Relaxed structures: amorphous Ti21Ge6La5Te68 oxide

A learned potential made each cell by melting and quenching, and DFT then relaxed it at 0 K.

A cell of the glass, with its volume free (Ge2La2O67Te23Ti7), relaxed in r2SCAN+rVV10:
101
Lattice="11.5762 0 0 0 11.5762 0 0 0 11.5762" pbc="T T T"
O 4.035 8.389 0.074
Te 8.812 5.762 0.211
Te 5.911 8.363 0.305
O 2.277 1.485 0.438
O 9.01 1.038 0.785
Te 3.064 6.696 0.788
Te 6.62 2.928 1.192
O 8.847 4.3 1.414
O 11.342 11.515 1.462
O 11.148 8.759 1.568
Te 1.02 10.07 1.562
Te 1.785 3.061 1.661
O 4.791 6.418 1.704
O 5.741 1.425 1.807
O 11.029 5.596 1.921
O 2.162 7.886 1.935
Te 9.241 8.889 1.947
O 6.195 9.115 2.015
O 2.176 5.355 2.343
Ti 9.582 0.807 2.506
O 3.406 2.999 2.463
O 6.065 4.043 2.645
O 10.548 2.602 2.848
O 9.122 10.523 2.801
Te 10.028 4.458 3.075
O 8.057 1.359 3.365
Ti 5.498 5.823 3.353
Te 0.957 6.36 3.406
O 3.606 11.53 3.387
O 9.451 7.792 3.489
O 1.181 9.99 3.464
O 0.97 1.026 3.701
O 7.19 6.291 3.849
La 4.909 2.072 3.906
O 0.194 4.711 4.144
O 4.836 7.484 4.135
Te 5.4 9.256 4.138
Te 2.196 11.359 4.54
O 10.122 0.634 4.558
O 4.53 4.778 4.6
O 7.173 8.926 4.65
Ti 8.251 7.456 4.907
Te 11.385 1.967 4.991
O 2.155 6.41 5.026
Ti 8.167 0.948 5.206
O 2.773 1.733 5.241
O 6.358 0.295 5.299
O 9.242 2.831 5.524
O 6.813 2.527 5.598
Ge 3.298 5.292 5.74
O 9.418 5.73 5.689
Te 7.91 4.14 5.912
O 9.781 8.228 6.035
O 4.536 9.379 6.086
O 8.644 10.781 6.08
O 0.312 0.897 6.529
O 2.335 4.045 6.564
O 7.225 7.037 6.576
O 4.683 2.735 6.714
Ti 5.955 1.254 6.948
Te 10.606 6.792 6.858
O 4.203 0.374 7.057
Te 2.887 2.23 7.078
O 4.241 6.001 7.072
Te 0.146 10.494 7.116
O 7.998 1.165 7.297
O 7.997 3.927 7.782
Te 4.569 10.185 7.785
Ti 8.395 10.805 7.788
O 6.319 10.927 7.832
O 1.683 10.734 8.057
O 0.012 8.419 8.182
O 9.419 6.632 8.325
O 10.31 10.99 8.338
Te 7.501 7.285 8.386
O 8.128 9.043 8.445
O 5.376 8.106 8.504
Te 3.737 7.066 8.583
O 6.161 1.962 8.765
Ti 8.238 2.314 8.849
O 10.092 2.481 9.114
O 3.796 2.762 9.405
O 1.122 2.153 9.548
O 8.337 0.397 9.708
Te 5.65 3.641 9.67
O 4.248 5.903 9.877
Te 11.297 3.729 9.957
Te 11.45 8.21 10.107
O 7.528 3.12 10.3
O 9.813 4.999 10.394
O 1.445 7.297 10.391
Ge 2.521 2.498 10.573
La 10.865 0.479 10.68
O 0.372 9.933 10.665
O 6.136 9.976 10.873
O 7.079 5.552 11.24
Te 7.535 11.418 11.385
O 5.148 3.295 11.491
O 2.223 3.991 11.547
O 8.868 10.115 11.508
O 11.148 2.852 11.566

A cell of the glass, with its volume free (Ge2La2O67Te23Ti7), relaxed in r2SCAN+rVV10:
101
Lattice="11.654 0 0 0 11.654 0 0 0 11.654" pbc="T T T"
Te 0.757 1.26 0.122
O 6.98 4.867 0.343
O 0.471 11.104 0.497
O 10.64 1.895 0.63
O 11.367 8.594 0.613
O 3.463 8.922 0.668
O 7.516 1.755 0.977
Te 4.557 10.524 0.982
O 3.613 5.937 1.245
O 8.011 8.054 1.196
O 3.45 2.431 1.404
O 7.54 10.926 1.382
O 1.031 6.613 1.546
Ti 4.586 7.492 1.464
Te 10.66 6.192 1.568
O 11.453 4.508 1.919
Te 2.032 4.983 1.89
O 5.615 9.266 1.985
La 1.376 9.328 2.146
O 3.109 11.087 2.06
Te 6.712 4.888 2.239
O 5.351 0.654 2.447
Te 10.217 2.56 2.418
O 5.995 6.583 2.387
Ti 7.761 9.353 2.448
Ti 7.325 0.851 2.684
O 8.487 5.34 2.688
O 9.576 9.624 2.792
O 9.26 0.905 2.874
Te 3.719 1.514 3.006
O 3.464 8.03 3.102
O 0.1 2.07 3.246
O 10.555 6.367 3.697
O 0.337 10.699 3.747
O 4.619 2.982 3.883
O 7.372 10.997 3.86
O 7.148 2.248 3.979
O 2.55 5.601 3.965
O 7.205 8.447 4.095
O 1.119 7.94 4.316
Te 10.22 10.61 4.289
Ti 9.126 5.489 4.622
Te 2.993 7.253 4.743
O 4.849 6.353 4.92
O 9.628 3.788 5.002
O 7.23 5.345 5.038
Ge 6.676 9.87 4.995
O 10.489 8.959 5.205
Te 1.268 3.919 5.288
Ti 11.327 7.287 5.268
Te 5.962 2.659 5.418
O 5.012 9.938 5.365
O 5.292 0.902 5.568
O 0.528 5.562 5.83
O 9.477 6.563 5.991
Te 6.318 6.697 5.971
O 2.53 11.632 5.989
Te 9.767 2.245 6.153
O 0.042 2.798 6.338
O 7.757 9.93 6.372
O 7.702 2.384 6.637
Te 1.132 10.395 6.552
Ti 4.3 11.252 6.571
O 11.542 0.086 6.719
O 2.469 3.563 6.652
O 0.033 7.672 7.175
O 3.565 9.581 7.331
O 5.741 5.512 7.4
O 9.733 2.877 7.906
O 3.847 0.83 7.986
O 5.934 11.211 7.985
La 1.582 1.731 8.057
O 9.578 9.085 8.063
Te 10.163 7.301 8.197
Te 7.861 10.245 8.237
O 1.502 10.579 8.455
O 4.285 7.516 8.615
Ti 7.937 2.835 8.68
O 6.124 2.283 8.768
O 6.951 8.75 8.846
Te 2.978 9.17 9.063
Te 5.311 6.123 9.238
Te 5.204 0.709 9.396
O 7.93 4.532 9.407
O 3.83 4.965 9.546
O 11.09 7.659 9.848
O 0.312 1.246 9.989
O 8.508 1.86 10.031
O 2.967 2.358 10.032
O 4.038 10.37 9.987
O 8.116 7.002 10.377
O 6.924 11.46 10.435
Te 11.02 9.447 10.666
O 9.138 9.603 10.787
Ge 8.323 5.319 10.916
Te 3.704 3.66 11.087
Te 7.223 8.521 11.119
Te 8.374 0.497 11.455
O 5.566 7.407 11.456
O 2.003 4.356 11.598
O 9.883 5.094 11.617

A cell of the glass, with its volume free (Ge2La2O67Te23Ti7), relaxed in r2SCAN+rVV10:
101
Lattice="11.3318 0 0 0 11.3318 0 0 0 11.3318" pbc="T T T"
O 6.943 1.821 0.141
O 2.427 4.809 0.074
O 7.645 10.444 0.309
La 9.399 8.398 0.4
O 4.367 2.388 0.462
O 5.213 5.305 0.511
Te 8.573 0.639 0.796
O 7.963 4.564 0.796
Te 2.536 1.413 0.949
O 6.82 7.813 0.905
O 10.126 10.707 0.981
O 4.307 7.7 1.065
Ti 3.989 4.257 1.212
O 0.085 4.418 1.562
O 0.484 1.627 1.855
Te 2.548 7.075 1.901
O 2.639 2.906 2.131
O 9.459 6.831 2.278
O 11.131 8.675 2.264
Te 6.069 8.691 2.419
Te 0.131 10.563 2.401
O 3.345 5.498 2.528
O 5.262 3.695 2.601
O 7.939 9.351 2.77
Te 5.881 1.954 2.868
O 3.474 11.279 2.904
Te 0.295 3.189 2.969
La 7.882 5.206 3.002
O 9.768 2.914 3.212
O 1.128 6.552 3.336
O 6.222 7.116 3.444
Ge 10.784 7.195 3.416
O 3.195 8.038 3.45
O 7.353 2.803 3.625
O 10.232 11.078 3.681
O 7.835 0.444 4.31
O 1.415 10.233 4.445
O 4.912 1.805 4.517
O 10.254 5.734 4.451
Te 8.354 9.96 4.62
Te 3.123 11.051 4.686
Ti 8.844 2.131 4.817
O 10.809 8.405 4.772
O 2.3 1.509 4.956
Te 3.39 3.091 4.976
Te 2.921 6.807 4.987
O 6.536 9.275 4.956
O 6.14 5.41 5.313
O 8.457 4.161 5.353
O 8.18 7.127 5.528
Ti 6.373 7.383 5.499
O 10.487 2.23 5.733
O 4.399 7.743 5.667
Ti 0.565 9.248 5.919
O 1.811 7.897 6.037
Ti 9.489 5.842 6.088
O 1.917 4.017 6.308
O 7.787 2.043 6.405
Te 6.943 4.208 6.605
O 4.199 2.927 6.67
O 7.958 10.671 6.807
Te 6.506 0.492 6.928
O 1.71 10.729 6.901
Ti 0.018 3.07 7.12
O 10.356 7.176 7.116
O 10.734 4.844 7.219
O 10.592 9.7 7.207
O 3.586 5.739 7.253
O 6.127 7.272 7.444
O 8.123 5.306 7.555
O 1.578 2.109 7.767
Te 2.922 3.984 8.002
Te 9.203 8.625 8.037
O 5.378 10.38 7.959
Te 4.361 7.384 8.101
Te 2.083 0.291 8.506
O 10.383 2.488 8.501
Ti 11.203 6.204 8.634
O 1.192 7.47 8.609
O 6.983 1.006 8.747
Te 9.883 0.546 8.784
O 1.25 4.654 8.845
O 0.348 0.124 9.32
O 9.795 7.396 9.426
O 2.507 9.845 9.468
O 9.35 9.943 9.487
O 4.466 6.275 9.648
Te 6.27 10.085 9.646
O 6.506 3.777 9.674
O 5.206 8.551 10.039
Te 5.608 1.956 10.153
O 7.127 6.492 10.224
Te 1.85 8.276 10.232
Te 7.987 4.809 10.286
O 9.424 1.239 10.516
O 11.239 5.858 10.549
O 5.14 11.306 10.565
O 1.922 2.143 10.686
Te 0.715 4.137 10.934
O 0.333 8.896 11
Ge 5.501 6.94 11.08

A cell of the glass, with its volume free (Ge2La2O67Te23Ti7), relaxed in r2SCAN+rVV10:
101
Lattice="11.5634 0 0 0 11.5634 0 0 0 11.5634" pbc="T T T"
Ti 6.9 0.977 0.036
O 8.203 2.177 0.08
Te 5.21 9.118 0.227
O 5.445 10.958 0.28
Te 4.673 4.635 0.747
O 4.107 6.481 0.721
O 1.595 0.023 0.851
Te 1.104 1.854 0.945
O 1.449 5.975 0.903
O 5.702 1.745 1.648
O 9.96 3.781 1.575
O 11.316 9.683 1.591
O 7.57 0.003 1.689
O 8.766 8.684 1.732
O 3.579 9.532 1.65
Ti 1.818 9.925 1.685
O 6.229 4.867 1.901
Te 0.204 6.911 1.92
O 5.948 8.606 1.903
O 10.935 1.107 2.002
Te 7.764 7.246 2.476
Te 9.745 10.171 2.516
O 1.636 8.053 2.563
Te 6.017 0.271 2.746
O 2.088 1.891 2.699
O 9.314 6.162 2.738
Te 9.557 2.133 2.839
O 3.89 4.92 2.977
La 3.989 7.576 3.123
O 0.229 5.8 3.471
O 1.738 10.702 3.516
Te 5.523 4.387 3.781
O 10.68 3.238 3.934
Ti 10.072 5.014 3.965
O 10.166 9.124 4.015
O 6.88 1.275 4.131
O 5.779 6.23 4.246
O 9.674 0.776 4.346
Te 1.802 0.919 4.303
O 7.813 7.759 4.311
O 8.238 4.239 4.507
O 7.853 10.389 4.533
O 3.559 1.044 4.804
O 2.871 8.472 5.104
Te 1.009 8.747 5.054
O 5.426 8.815 5.069
Te 8.1 0.437 5.513
Ti 8.865 8.975 5.52
O 4.422 4.308 5.606
O 9.952 5.762 5.644
Ti 6.38 7.305 5.874
Te 4.715 10.327 6.049
Te 2.108 5.057 6.082
O 0.98 7.166 6.269
O 6.638 2.941 6.417
Te 8.164 4.095 6.444
O 0.838 10.09 6.377
O 10.332 8.252 6.547
O 9.345 10.544 6.513
O 6.256 11.261 6.543
O 7.099 5.638 6.627
O 7.585 8.336 6.723
Te 4.624 2.872 6.869
O 2.5 3.33 6.859
Ge 10.954 6.519 6.899
O 0.446 4.919 7.06
O 5.005 7.149 7.134
O 2.893 5.789 7.629
Ti 10.885 10.001 7.594
Te 3.351 7.806 7.835
O 4.47 9.619 7.81
O 11.137 2.577 8.088
O 4.919 4.022 8.378
O 11.156 11.524 8.406
O 10.131 6.377 8.473
O 3.231 1.911 8.842
O 7.717 4.216 8.868
O 0.44 8.981 8.864
Te 6.233 5.294 9.008
La 1.459 3.632 9.076
O 9.407 9.544 9.138
Te 7.583 9.897 9.253
Te 10.424 1.553 9.436
O 3.647 7.458 9.657
O 0.978 6.14 9.811
Ge 10.856 6.575 10.054
Te 3.756 0.96 10.347
O 7.769 11.454 10.299
O 0.519 1.445 10.419
O 10.357 3.398 10.422
O 5.489 1.693 10.482
O 3.08 4.817 10.535
Te 0.063 9.652 10.595
O 7.005 8.795 10.723
O 5.976 4.896 10.87
Ti 2.54 6.406 10.905
O 10.702 8.066 11.008
O 10.089 5.755 11.381
O 1.646 8.996 11.438
O 2.894 2.174 11.548
Te 8.989 4.094 11.524

A cell of the glass, with its volume free (Ge2O66Te23Ti8), relaxed in r2SCAN+rVV10:
99
Lattice="11.4954 0 0 0 11.4954 0 0 0 11.4954" pbc="T T T"
O 8.273 4.211 0.014
O 7.697 0.224 0.057
Te 3.423 6.729 0.062
O 3.667 8.538 0.443
Ti 6.026 11.019 0.363
Ti 0.457 5.015 0.475
Te 3.006 2.707 0.608
Te 6.607 7.112 0.743
O 10.863 3.621 0.825
O 2.104 4.272 1.048
Te 9.1 2.825 1.108
Ge 5.864 3.755 1.079
Te 10.095 8.095 1.057
O 8.768 9.584 1.059
O 7.021 2.557 1.529
Te 1.212 11.443 1.56
O 6.23 5.401 1.657
O 2.939 10.834 1.732
O 1.795 1.775 1.805
O 4.365 3.084 1.929
O 5.489 10.166 1.861
O 0.262 6.115 1.989
Ti 3.885 9.277 2.332
O 8.619 7.425 2.548
O 11.144 8.69 2.512
O 2.192 8.448 2.644
O 9.014 3.819 2.75
O 4.773 7.605 2.869
O 10.037 1.341 3.138
O 2.549 5.886 3.33
Te 0.933 7.276 3.353
O 0.882 11.382 3.482
Te 8.281 2.666 4.214
Te 4.151 6.415 4.188
O 4.123 9.953 4.171
O 3.5 1.114 4.301
Te 8.419 6.721 4.293
Te 11.329 1.164 4.48
O 10.008 5.862 4.515
Te 5.167 0.155 4.597
O 1.72 3.19 4.654
O 7.352 4.223 4.921
Te 3.459 2.906 5.065
O 3.093 7.522 5.283
O 7.811 0.577 5.415
O 9.748 2.795 5.405
O 10.481 11.15 5.406
O 9.151 8.256 5.489
O 5.57 7.936 5.738
O 5.396 1.701 5.961
Ti 3.817 9.148 6.027
Te 0.249 5.052 6.247
O 2.088 9.689 6.292
O 4.825 10.864 6.296
O 0.057 7.048 6.53
Te 8.925 11.168 6.553
Ti 6.91 4.56 6.742
O 7.44 6.301 6.791
O 3.066 2.264 6.927
O 5.092 4.568 6.905
O 0.239 2.946 7.156
Te 9.875 7.687 7.164
O 7.928 3.158 7.328
O 10.187 4.929 7.31
O 0.914 0.485 7.539
O 1.691 5.2 7.541
O 10.729 9.337 7.513
Ti 9.65 2.906 7.601
Te 5.779 7.446 7.551
Ti 0.952 10.133 7.577
Ti 5.118 0.902 7.676
O 9.62 1.032 7.676
O 4.348 8.814 7.778
O 7.192 8.696 8.012
Te 1.599 2.102 8.152
O 6.564 11.45 8.329
O 3.538 0.315 8.608
O 5.354 2.389 8.694
O 6.648 4.806 8.926
Te 4.902 4.192 8.987
O 1.723 9.727 9.086
Ge 7.072 10.015 9.186
Te 1.283 6.257 9.301
O 9.717 3.352 9.413
O 3.197 6.593 9.578
O 8.794 10.098 9.62
Te 8.987 5.102 9.952
O 1.282 4.561 10.105
Te 3.217 10.708 10.153
O 6.107 9.643 10.58
O 10.569 5.777 10.737
O 5.362 6.744 10.847
O 1.872 0.311 10.872
O 5.014 3.819 11.029
O 8.051 6.81 11.122
O 4.65 0.449 11.201
O 1.397 6.854 11.281
O 10.883 9.433 11.284
Te 9.47 10.854 11.254

A cell of the glass, with its volume free (Ge2La2O67Te23Ti7), relaxed in r2SCAN+rVV10:
101
Lattice="11.4654 0 0 0 11.4654 0 0 0 11.4654" pbc="T T T"
O 11.285 4.293 0.27
O 5.656 6.733 0.272
O 8.621 3.799 0.668
Ge 6.992 7.759 0.741
O 8.395 6.687 0.801
Te 3.208 2.657 1.081
O 6.778 11.112 1.237
O 4.422 0.787 1.308
Te 6.137 1.526 1.56
O 2.105 4.191 1.554
Ge 8.796 5.194 1.632
O 3.915 8.343 1.595
O 1.227 9.235 1.562
Te 11.334 7.92 1.818
O 1.208 6.585 1.916
Te 1.799 11.317 1.854
O 4.715 3.293 2.002
Ti 0.285 4.357 2.232
O 6.726 8.593 2.25
O 8.837 0.738 2.336
Te 8.168 10.291 2.317
O 10.313 5.625 2.414
O 0.032 0.095 2.454
O 2.232 1.725 2.497
O 10.757 2.834 2.528
O 7.807 5.051 3.112
O 2.616 10.557 3.356
Te 10.241 1.229 3.524
La 2.898 7.763 3.583
O 0.833 4.651 4.004
O 0.337 8.18 3.977
O 7.211 10.318 3.959
O 5.382 6.866 4.061
O 9.89 10.41 4.11
O 8.235 7.613 4.157
Ti 6.451 8.468 4.278
O 4.742 9.401 4.372
Te 4.403 11.288 4.466
Te 8.756 5.88 4.599
O 3.254 5.454 4.755
Te 0.037 9.828 4.909
O 8.282 1.514 5.02
Te 2.19 3.726 4.985
Te 5.275 5.23 5.076
O 0.615 2.203 5.236
O 7.323 5.41 5.68
O 3.185 11.419 5.822
O 5.808 0.146 5.933
O 2.47 8.327 5.885
Te 7.738 0.153 6.149
O 6.591 8.354 6.114
O 10.671 9.08 6.424
O 3.784 3.303 6.632
O 1.348 4.38 6.617
O 10.626 0.294 6.664
O 5.086 6.002 6.769
Te 11.127 2.123 6.861
Te 0.285 5.985 6.955
O 10.093 5.15 7.063
O 1.436 10.255 7.537
O 7.521 1.294 7.664
O 1.314 1.676 7.715
Te 2.512 8.745 7.682
Te 6.245 7.686 7.834
O 4.108 9.842 7.893
Ti 11.012 10.267 7.942
Te 4.075 0.342 7.992
O 7.948 6.885 8.109
Te 4.012 4.042 8.346
Te 8.205 4.865 8.506
O 6.935 9.378 8.491
O 0.911 5.999 8.681
O 5.374 2.798 8.772
O 9.46 10.088 8.924
O 0.098 8.741 9.055
O 5.545 0.154 9.295
O 11.302 0.238 9.313
O 11.207 3.004 9.296
O 2.811 0.359 9.418
Ti 6.91 1.73 9.38
O 2.525 3.335 9.368
O 8.264 2.972 9.568
O 6.548 5.255 9.632
Te 1.23 1.745 9.654
O 9.461 5.205 9.822
Te 10.061 8.364 10.143
Ti 6.632 10.178 10.059
O 7.879 0.223 10.225
Ti 9.77 0 10.431
O 2.927 7.594 10.506
O 5.176 9.247 10.706
Ti 9.967 3.43 10.753
La 1.693 5.659 10.873
O 4.137 4.675 10.954
O 7.682 8.96 11.14
O 10.082 1.578 11.225
O 6.229 2.167 11.264
O 11.323 7.409 11.341
Te 5.914 4.849 11.405
O 10.243 9.901 11.364
Te 3.433 9.103 11.451
